Relaxed point defects in CaBi2O6 (P-31m)

Each is one defect in a periodic cell, named by the atoms that it adds and removes. Nearby atoms may have rearranged, and its site needn't be the most stable one. Unless it was free, the lattice is the bulk crystal's, which may come from another functional.

N in place of one O atom (Bi12Ca6NO35, charge -1), loosely relaxed in r2SCAN:
54
Lattice="0 9.5849 0 -8.3007 4.7924 0 0 0 9.9994" pbc="T T T"
N -5.627 4.376 0.072
Ca -2.579 4.799 0.093
O -3.657 6.495 1.288
O -0.978 7.913 1.311
O -3.399 9.617 1.29
O -0.924 1.84 1.416
O -3.686 3.02 1.419
O -0.729 4.878 1.418
O -6.53 8.042 1.426
O -6.43 11.354 1.413
Bi -5.609 6.289 2.406
Bi -2.806 7.943 2.463
Bi -8.268 11.304 2.506
Bi -2.653 1.568 2.561
Bi -8.234 8.107 2.613
Bi -5.367 12.656 2.702
O -7.295 12.922 3.498
O -4.575 7.744 3.585
O -1.972 9.519 3.648
O -1.756 3.101 3.7
O -1.725 6.575 3.66
O -7.545 9.759 3.74
O -4.449 11.127 3.706
O -4.628 4.65 3.754
O -7.377 6.622 3.757
Ca -2.661 4.804 5.027
Ca -5.57 9.456 4.985
Ca -0.112 9.644 5.017
O -6.52 11.231 6.027
O -6.474 4.91 6.223
O -3.638 3.032 6.273
O -3.921 6.329 6.329
O -6.697 7.934 6.345
O -1.116 7.863 6.288
O -3.606 9.468 6.267
O -1.04 1.724 6.39
O -0.833 4.857 6.484
Bi -5.542 12.641 7.194
Bi -5.747 6.428 7.363
Bi -2.862 7.839 7.403
Bi -2.835 11.064 7.457
Bi -0.131 3.237 7.597
Bi -8.257 11.246 7.607
O -7.424 6.449 8.648
O -1.964 6.427 8.614
O -4.675 7.771 8.563
O -2.128 9.439 8.585
O -4.575 11.12 8.56
O -1.867 2.903 8.755
O -7.55 9.457 8.785
O -4.843 4.905 9.183
O -6.754 4.05 9.617
Ca -5.504 9.523 9.972
Ca -0.509 9.792 9.996

N in place of one O atom (Bi12Ca6NO35, charge +1), loosely relaxed in r2SCAN:
54
Lattice="0 9.5849 0 -8.3007 4.7924 0 0 0 9.9994" pbc="T T T"
Ca -5.487 9.588 0.045
N -5.528 4.445 0.098
Ca -2.534 4.8 0.115
Ca -0.495 9.761 0.064
O -3.593 6.508 1.263
O -3.418 9.598 1.34
O -0.941 1.852 1.418
O -3.695 2.993 1.428
O -0.723 4.879 1.434
O -0.965 7.906 1.365
O -6.585 8.113 1.379
O -6.457 11.357 1.404
Bi -5.611 6.338 2.252
Bi -2.784 7.931 2.509
Bi -8.274 11.283 2.547
Bi -2.654 1.547 2.584
Bi -8.251 8.105 2.628
Bi -5.385 12.615 2.692
O -4.765 4.705 3.638
O -4.581 7.702 3.557
O -7.277 12.849 3.573
O -1.773 3.082 3.723
O -7.312 6.634 3.718
O -1.725 6.552 3.732
O -1.94 9.514 3.686
O -7.523 9.739 3.759
O -4.445 11.15 3.769
Ca -2.904 4.751 4.931
Ca -5.518 9.371 4.904
Ca -8.274 4.928 4.955
O -6.68 11.136 6.075
O -1.012 4.554 6.255
O -6.304 4.903 6.28
O -3.594 9.49 6.295
O -1.095 1.653 6.39
O -3.923 3.083 6.387
O -3.77 6.424 6.401
O -6.662 7.907 6.371
O -0.936 7.955 6.382
Bi -0.163 6.171 7.118
Bi -5.633 6.446 7.412
Bi -5.773 12.594 7.394
Bi -2.8 7.953 7.489
Bi -2.914 11.152 7.452
Bi -0.118 3.101 7.562
O -7.647 9.637 8.541
O -1.686 6.503 8.562
O -4.595 7.785 8.643
O -2.152 9.553 8.632
O -4.609 11.172 8.616
O -1.861 2.969 8.706
O -7.356 6.472 8.685
O -4.766 4.842 9.105
O -6.686 4.126 9.736

N in place of one O atom (Bi12Ca6NO35, charge +3), loosely relaxed in r2SCAN:
54
Lattice="0 9.5849 0 -8.3007 4.7924 0 0 0 9.9994" pbc="T T T"
Ca -0.289 0.206 0.016
Ca -2.679 4.826 0.036
N -7.066 12.516 0.206
O -6.711 11.4 0.595
O -1.008 1.862 1.327
O -3.642 3.216 1.34
O -3.494 9.683 1.325
O -0.66 4.929 1.406
O -6.437 7.846 1.445
O -0.932 7.878 1.45
O -3.798 6.609 1.528
Bi -2.793 1.745 2.502
Bi -5.485 3.503 2.508
Bi -8.269 8.022 2.5
Bi -2.717 8.157 2.531
Bi -0.131 6.401 2.795
Bi -5.407 6.684 2.888
O -4.634 11.464 3.536
O -7.335 6.434 3.609
O -1.955 9.749 3.649
O -1.706 3.154 3.672
O -7.406 9.585 3.666
O -7.313 12.58 3.75
O -1.892 6.635 3.811
O -4.412 8.159 3.843
O -4.766 4.985 3.879
Ca -2.734 4.777 5.026
Ca -0.005 9.556 5.015
Ca -5.48 9.8 5.057
O -3.699 2.975 6.237
O -0.73 4.708 6.26
O -0.95 1.633 6.358
O -6.363 4.749 6.447
O -3.734 6.417 6.417
O -6.462 7.812 6.356
O -0.907 7.869 6.436
O -3.508 9.547 6.352
O -6.563 11.389 6.44
Bi -5.371 3.21 7.405
Bi -0.057 6.249 7.441
Bi -8.262 7.909 7.46
Bi -2.75 7.94 7.485
Bi -2.718 11.134 7.489
Bi -5.515 6.357 7.565
O -1.747 3.056 8.605
O -7.498 9.536 8.61
O -4.548 11.294 8.602
O -4.792 4.723 8.743
O -7.283 6.509 8.716
O -1.701 6.524 8.696
O -4.451 7.748 8.72
O -2.075 9.54 8.693
O -7.348 12.649 8.93
Ca -5.405 9.416 9.91

N in place of one O atom (Bi12Ca6NO35, atomic moments summing to 0.9 μB), loosely relaxed in r2SCAN:
54
Lattice="0 9.5849 0 -8.3007 4.7924 0 0 0 9.9994" pbc="T T T"
Ca -5.507 9.569 0.009
Ca -0.498 9.774 0.033
N -5.637 4.352 0.052
Ca -2.558 4.801 0.103
O -3.624 6.501 1.269
O -0.963 7.919 1.346
O -3.406 9.615 1.311
O -0.938 1.85 1.413
O -3.689 3.025 1.433
O -0.727 4.88 1.425
O -6.551 8.072 1.399
O -6.444 11.365 1.417
Bi -5.608 6.302 2.319
Bi -2.793 7.939 2.476
Bi -8.273 11.292 2.531
Bi -2.657 1.565 2.574
Bi -8.24 8.106 2.614
Bi -5.374 12.646 2.704
O -7.288 12.887 3.543
O -4.575 7.713 3.561
O -1.754 3.088 3.718
O -4.696 4.681 3.719
O -7.338 6.629 3.731
O -1.729 6.566 3.689
O -1.965 9.52 3.666
O -7.529 9.744 3.744
O -4.453 11.134 3.732
Ca -5.536 9.386 4.932
Ca -0.047 0.111 4.98
Ca -2.76 4.792 4.976
O -6.569 11.167 6.014
O -3.751 3.055 6.307
O -6.415 4.916 6.27
O -1.066 7.912 6.312
O -3.604 9.473 6.289
O -1.059 1.701 6.389
O -0.908 4.737 6.392
O -3.858 6.359 6.4
O -6.676 7.918 6.372
Bi -5.631 12.609 7.249
Bi -0.018 6.334 7.375
Bi -5.7 6.434 7.417
Bi -2.838 7.892 7.46
Bi -2.862 11.104 7.454
Bi -0.125 3.183 7.582
O -1.822 6.491 8.627
O -4.64 7.783 8.622
O -2.132 9.5 8.609
O -4.585 11.157 8.582
O -1.867 2.944 8.729
O -7.399 6.477 8.69
O -7.582 9.538 8.703
O -4.833 4.861 9.166
O -6.754 4.021 9.574

N in place of one O atom (Bi12Ca6NO35, charge +2, atomic moments summing to 0.9 μB), loosely relaxed in r2SCAN:
54
Lattice="0 9.5849 0 -8.3007 4.7924 0 0 0 9.9994" pbc="T T T"
O -3.717 3.09 1.17
O -3.717 6.494 1.173
O -6.631 7.864 1.188
O -3.566 9.585 1.207
O -6.635 11.301 1.179
O -0.997 1.676 1.296
O -0.793 4.783 1.26
O -1.007 7.892 1.28
Bi -5.606 6.408 2.27
Bi -5.612 12.756 2.263
Bi -0.059 3.203 2.44
Bi -0.065 6.372 2.43
Bi -2.821 7.978 2.362
Bi -2.826 11.193 2.362
O -4.616 7.799 3.488
O -4.622 11.369 3.485
O -1.86 3.081 3.555
O -7.398 6.528 3.576
O -1.858 6.507 3.556
O -7.548 9.583 3.579
O -2.19 9.586 3.579
O -7.411 12.633 3.563
O -4.91 4.821 4.529
Ca -5.496 9.583 4.847
Ca -0.261 9.574 4.76
N -6.08 4.786 4.898
Ca -2.541 4.8 5.023
O -0.961 1.76 6.223
O -6.323 4.799 6.178
O -0.64 4.793 6.245
O -0.959 7.824 6.228
O -6.421 7.814 6.325
O -3.498 9.584 6.257
O -6.426 11.363 6.323
O -3.754 3.137 6.393
O -3.747 6.456 6.397
Bi -2.696 1.59 7.403
Bi -8.234 7.98 7.411
Bi -2.692 7.998 7.41
Bi -8.235 11.187 7.415
Bi -5.435 6.505 7.643
Bi -5.437 12.664 7.646
O -1.936 9.589 8.54
O -1.691 3.044 8.566
O -7.292 6.428 8.573
O -1.689 6.54 8.572
O -7.469 9.583 8.565
O -7.29 12.735 8.581
O -4.844 4.791 8.726
O -4.411 7.938 8.687
O -4.413 11.229 8.682
Ca -2.656 4.792 9.915
Ca -0.184 9.58 9.89
Ca -5.561 9.583 9.984

One interstitial H atom (Bi12Ca6HO36, charge +1), loosely relaxed in r2SCAN:
55
Lattice="0 9.5849 0 -8.3007 4.7924 0 0 0 9.9994" pbc="T T T"
Ca -2.7 4.804 0.002
H -5.645 4.8 0.224
O -6.186 4.802 1.129
O -0.993 1.738 1.344
O -0.753 4.799 1.33
O -6.51 7.873 1.344
O -1.003 7.853 1.334
O -6.51 11.31 1.339
O -3.742 3.079 1.363
O -3.749 6.521 1.363
O -3.535 9.592 1.377
Bi -2.741 1.595 2.527
Bi -5.503 6.448 2.513
Bi -8.293 8 2.49
Bi -2.743 8.002 2.527
Bi -8.295 11.187 2.486
Bi -5.5 12.735 2.505
O -4.812 4.798 3.613
O -7.305 6.458 3.582
O -7.504 9.595 3.642
O -7.306 12.735 3.568
O -1.753 3.083 3.66
O -1.751 6.517 3.659
O -4.509 7.868 3.697
O -1.951 9.59 3.672
O -4.511 11.315 3.693
Ca -8.29 4.801 5.031
Ca -2.777 4.801 5.01
Ca -5.553 9.595 5.031
O -1.023 1.732 6.346
O -0.802 4.802 6.34
O -6.556 7.849 6.347
O -1.019 7.877 6.347
O -3.577 9.596 6.349
O -6.556 11.342 6.347
O -3.786 3.141 6.414
O -6.292 4.801 6.391
O -3.788 6.466 6.41
Bi -0.029 3.207 7.499
Bi -5.57 6.408 7.544
Bi -0.029 6.396 7.498
Bi -2.792 7.993 7.495
Bi -2.794 11.197 7.499
Bi -5.568 12.78 7.548
O -7.537 9.594 8.646
O -1.791 3.069 8.664
O -7.351 6.522 8.67
O -1.792 6.534 8.66
O -4.556 7.87 8.672
O -2.052 9.594 8.66
O -4.558 11.316 8.675
O -7.35 12.665 8.674
O -4.916 4.803 8.864
Ca -5.527 9.59 9.993
Ca -0.133 9.591 9.963

F in place of one O atom (Bi12Ca6FO35, charge -1), loosely relaxed in r2SCAN:
54
Lattice="0 9.5849 0 -8.3007 4.7924 0 0 0 9.9994" pbc="T T T"
Ca -2.751 4.804 0.019
Ca -5.513 9.594 0.011
F -6.452 4.476 1.193
O -0.977 1.751 1.282
O -3.795 3.047 1.338
O -3.587 6.563 1.265
O -6.597 8.011 1.303
O -3.487 9.599 1.283
O -0.816 4.836 1.362
O -0.914 7.896 1.356
O -6.479 11.258 1.417
Bi -2.714 1.582 2.453
Bi -5.509 6.424 2.455
Bi -8.296 8.021 2.489
Bi -2.727 7.997 2.473
Bi -8.296 11.193 2.514
Bi -5.475 12.659 2.628
O -1.814 3.102 3.599
O -4.47 7.91 3.637
O -1.91 9.595 3.604
O -4.729 4.642 3.697
O -1.745 6.543 3.681
O -7.41 6.581 3.68
O -7.545 9.623 3.693
O -4.461 11.162 3.67
O -7.297 12.673 3.674
Ca -8.285 4.842 4.961
Ca -2.751 4.787 4.961
Ca -5.533 9.521 4.972
O -0.997 1.731 6.339
O -3.765 3.085 6.337
O -6.317 4.795 6.346
O -0.788 4.778 6.34
O -3.771 6.497 6.328
O -0.98 7.878 6.328
O -3.539 9.578 6.311
O -6.508 11.295 6.331
O -6.533 7.853 6.357
Bi -0.004 3.192 7.513
Bi -5.535 6.386 7.504
Bi -2.766 7.979 7.463
Bi -8.296 11.177 7.466
Bi -2.776 11.181 7.471
Bi -5.537 12.78 7.495
O -1.787 3.066 8.644
O -1.769 6.511 8.618
O -4.54 7.875 8.626
O -7.523 9.592 8.647
O -2 9.58 8.619
O -4.543 11.302 8.634
O -7.313 12.644 8.639
O -4.77 4.791 8.676
O -7.313 6.495 8.656
Ca -0.07 9.567 9.957

F in place of one O atom (Bi24Ca12FO71, charge +1), loosely relaxed in r2SCAN:
108
Lattice="5.5338 -9.5849 4.9997 -11.0676 0 4.9997 -5.5338 -9.5849 -4.9997" pbc="T T T"
Bi -8.314 -11.18 -2.493
Bi -8.314 -7.992 -2.493
Bi -2.743 -11.28 -2.417
Bi -2.743 -7.891 -2.417
O -1.778 -16.113 -1.358
O -4.752 -14.355 -1.381
O -4.551 -11.264 -1.389
O -2.043 -9.586 -1.397
O -4.551 -7.907 -1.389
O -4.752 -4.816 -1.381
O -1.779 -3.058 -1.358
O -7.305 -12.651 -1.349
O -1.733 -12.707 -1.297
O -10.084 -11.301 -1.338
O -13.084 -9.585 -1.311
O -7.525 -9.586 -1.344
O -10.084 -7.87 -1.339
O -7.305 -6.521 -1.349
O -1.732 -6.464 -1.296
Ca -2.788 -14.417 0.006
Ca -11.073 -9.584 -0.001
Ca -5.552 -9.585 0.017
Ca -2.788 -4.754 0.006
O -1.006 -17.46 1.336
O -3.77 -16.113 1.347
O -6.312 -14.387 1.337
O -0.785 -14.385 1.316
O -3.765 -12.653 1.322
O -9.295 -12.649 1.327
O -6.529 -11.311 1.334
O -0.997 -11.305 1.327
F -14.67 -9.585 1.315
O -9.085 -9.585 1.347
O -3.542 -9.585 1.323
O -6.529 -7.859 1.334
O -0.997 -7.866 1.327
O -9.295 -6.522 1.328
O -3.764 -6.517 1.322
O -6.313 -4.784 1.337
O -0.786 -4.786 1.316
O -3.771 -3.058 1.347
O -1.007 -1.711 1.336
O -12.097 -11.304 1.388
O -12.097 -7.867 1.388
Bi -8.305 -17.576 2.507
Bi -5.542 -15.981 2.502
Bi -0.024 -15.979 2.468
Bi -11.033 -12.806 2.507
Bi -5.531 -12.786 2.487
Bi -0.008 -12.786 2.477
Bi -8.294 -11.184 2.492
Bi -2.769 -11.183 2.485
Bi -8.294 -7.988 2.493
Bi -2.769 -7.988 2.485
Bi -11.033 -6.365 2.507
Bi -5.531 -6.385 2.487
Bi -0.008 -6.385 2.477
Bi -5.543 -3.19 2.502
Bi -0.024 -3.192 2.468
Bi -8.305 -1.594 2.508
O -4.756 -14.381 3.648
O -7.308 -12.662 3.64
O -1.774 -12.663 3.635
O -10.075 -11.308 3.646
O -4.54 -11.311 3.64
O 0.986 -11.318 3.637
O -7.517 -9.586 3.647
O -1.992 -9.586 3.641
O 3.514 -9.586 3.632
O -10.076 -7.863 3.645
O -4.54 -7.861 3.639
O 0.985 -7.853 3.636
O -7.308 -6.51 3.641
O -1.773 -6.508 3.636
O -4.756 -4.79 3.649
O -10.087 -17.461 3.655
O -7.307 -16.109 3.665
O -10.267 -14.4 3.652
O -10.267 -4.77 3.652
O -7.308 -3.062 3.664
O -10.087 -1.71 3.655
Ca 5.456 -9.585 4.94
Ca -8.286 -14.379 4.988
Ca -2.767 -14.368 4.994
Ca -11.062 -9.585 5
Ca -5.524 -9.585 4.99
Ca -0.004 -9.585 4.989
Ca -8.286 -4.792 4.988
Ca -2.767 -4.803 4.994
O -9.291 -16.135 6.333
O -9.302 -12.666 6.325
O -3.765 -12.648 6.345
O -6.536 -11.305 6.33
O -9.093 -9.585 6.32
O -3.547 -9.585 6.349
O 1.986 -9.585 6.344
O -6.536 -7.866 6.33
O -9.302 -6.504 6.325
O -3.765 -6.522 6.346
O -9.292 -3.035 6.332
O -6.315 -14.383 6.352
O -0.999 -11.297 6.353
O -0.999 -7.873 6.352
O -6.315 -4.788 6.352
Bi -5.537 -12.767 7.495
Bi -8.316 -11.185 7.474
Bi -8.316 -7.986 7.474
Bi -5.537 -6.404 7.495

F in place of one O atom (Bi12Ca6FO35, charge +1), loosely relaxed in HSE06:
54
Lattice="0 9.5849 0 -8.3007 4.7924 0 0 0 9.9994" pbc="T T T"
O -0.991 1.731 1.339
F -6.358 4.796 1.33
O -0.76 4.792 1.323
O -0.998 7.848 1.337
O -6.51 11.338 1.346
O -3.791 3.064 1.4
O -3.792 6.52 1.398
O -6.508 7.833 1.35
O -3.525 9.585 1.376
Bi -2.728 1.58 2.509
Bi -8.299 7.992 2.462
Bi -2.733 8.003 2.511
Bi -8.297 11.177 2.461
Bi -5.497 6.493 2.582
Bi -5.501 12.675 2.58
O -1.749 3.07 3.618
O -4.818 4.79 3.572
O -7.299 6.492 3.596
O -1.749 6.512 3.616
O -7.501 9.584 3.588
O -1.939 9.583 3.633
O -7.301 12.677 3.593
O -4.48 7.898 3.696
O -4.481 11.27 3.692
Ca -8.296 4.795 5.046
Ca -2.741 4.793 5.031
Ca -5.548 9.585 5.064
O -3.54 9.586 6.35
O -1.003 1.736 6.353
O -3.774 3.08 6.359
O -6.292 4.793 6.356
O -0.761 4.792 6.357
O -3.775 6.507 6.356
O -6.543 7.839 6.358
O -1.001 7.851 6.353
O -6.543 11.333 6.355
Bi -2.773 1.604 7.48
Bi -5.54 3.199 7.506
Bi -0.005 3.194 7.503
Bi -5.539 6.386 7.506
Bi -0.004 6.391 7.501
Bi -2.773 7.981 7.477
O -1.775 3.059 8.635
O -7.312 6.516 8.638
O -1.776 6.524 8.631
O -4.531 7.848 8.632
O -7.521 9.585 8.631
O -2.024 9.584 8.622
O -4.533 11.319 8.63
O -7.312 12.652 8.639
O -4.794 4.792 8.668
Ca -5.504 9.583 9.95
Ca -0.075 9.582 9.913
Ca -2.773 4.795 9.964

F in place of one O atom (Bi12Ca6FO35, atomic moments summing to 0.8 μB), loosely relaxed in HSE06:
54
Lattice="0 9.5849 0 -8.3007 4.7924 0 0 0 9.9994" pbc="T T T"
O -0.982 1.728 1.33
F -6.382 4.795 1.307
O -0.777 4.792 1.329
O -0.987 7.851 1.326
O -3.766 3.052 1.375
O -3.765 6.532 1.375
O -6.519 7.859 1.357
O -3.516 9.583 1.354
O -6.521 11.312 1.353
Bi -2.726 1.584 2.495
Bi -0.004 3.203 2.472
Bi -0.004 6.381 2.47
Bi -2.727 7.999 2.495
Bi -5.49 6.494 2.591
Bi -5.492 12.676 2.588
O -1.761 3.074 3.624
O -4.8 4.792 3.609
O -7.326 6.512 3.617
O -1.761 6.508 3.622
O -7.513 9.586 3.611
O -1.922 9.583 3.615
O -7.332 12.663 3.612
O -4.466 7.931 3.692
O -4.469 11.24 3.689
Ca -8.293 4.794 5.009
Ca -2.744 4.792 4.998
Ca -5.547 9.586 5.033
O -3.54 9.585 6.347
O -0.999 1.732 6.357
O -3.772 3.084 6.361
O -6.303 4.793 6.367
O -0.769 4.792 6.358
O -3.773 6.502 6.359
O -6.538 7.845 6.361
O -0.998 7.855 6.358
O -6.538 11.326 6.358
Bi -2.775 1.602 7.479
Bi -0.003 3.196 7.502
Bi -5.539 6.389 7.508
Bi -0.002 6.388 7.5
Bi -2.775 7.982 7.478
Bi -5.539 12.78 7.507
O -1.778 3.064 8.628
O -7.314 6.514 8.637
O -1.779 6.518 8.624
O -4.537 7.858 8.628
O -7.519 9.585 8.631
O -2.014 9.583 8.618
O -4.538 11.309 8.626
O -7.314 12.653 8.639
O -4.79 4.792 8.666
Ca -0.069 9.582 9.942
Ca -2.774 4.793 9.997
Ca -5.507 9.583 9.987

F in place of one O atom (Bi12Ca6FO35, charge -1), loosely relaxed in HSE06:
54
Lattice="0 9.5849 0 -8.3007 4.7924 0 0 0 9.9994" pbc="T T T"
Ca -2.743 4.812 0.034
Ca -5.521 9.597 0.023
F -6.46 4.412 1.168
O -0.981 1.761 1.305
O -3.546 6.58 1.266
O -6.616 8.057 1.319
O -3.475 9.601 1.299
O -3.798 3.027 1.352
O -0.817 4.845 1.392
O -0.904 7.898 1.383
O -6.478 11.254 1.447
Bi -5.518 6.424 2.414
Bi -2.713 1.577 2.453
Bi -8.294 8.031 2.499
Bi -2.722 8 2.473
Bi -8.293 11.198 2.525
Bi -5.471 12.65 2.631
O -1.817 3.097 3.582
O -4.465 7.896 3.608
O -1.915 9.594 3.592
O -4.724 4.608 3.681
O -7.422 6.608 3.68
O -1.735 6.56 3.675
O -7.562 9.634 3.694
O -4.458 11.157 3.653
O -7.286 12.667 3.664
Ca -2.763 4.787 4.943
Ca -8.279 4.859 4.943
Ca -5.525 9.503 4.951
O -0.991 7.876 6.342
O -3.54 9.58 6.343
O -6.513 11.304 6.341
O -1.005 1.736 6.367
O -3.764 3.075 6.36
O -6.312 4.795 6.369
O -0.785 4.775 6.353
O -3.775 6.507 6.355
O -6.536 7.848 6.377
Bi -0.002 3.195 7.512
Bi -5.539 6.383 7.506
Bi -2.766 7.982 7.469
Bi -8.298 11.178 7.451
Bi -2.779 11.18 7.481
Bi -5.537 12.779 7.491
O -1.778 3.056 8.632
O -4.769 4.79 8.647
O -7.313 6.502 8.639
O -1.759 6.521 8.598
O -4.537 7.863 8.612
O -7.534 9.597 8.618
O -2.009 9.58 8.612
O -4.541 11.31 8.62
O -7.312 12.634 8.609
Ca -0.079 9.563 9.963
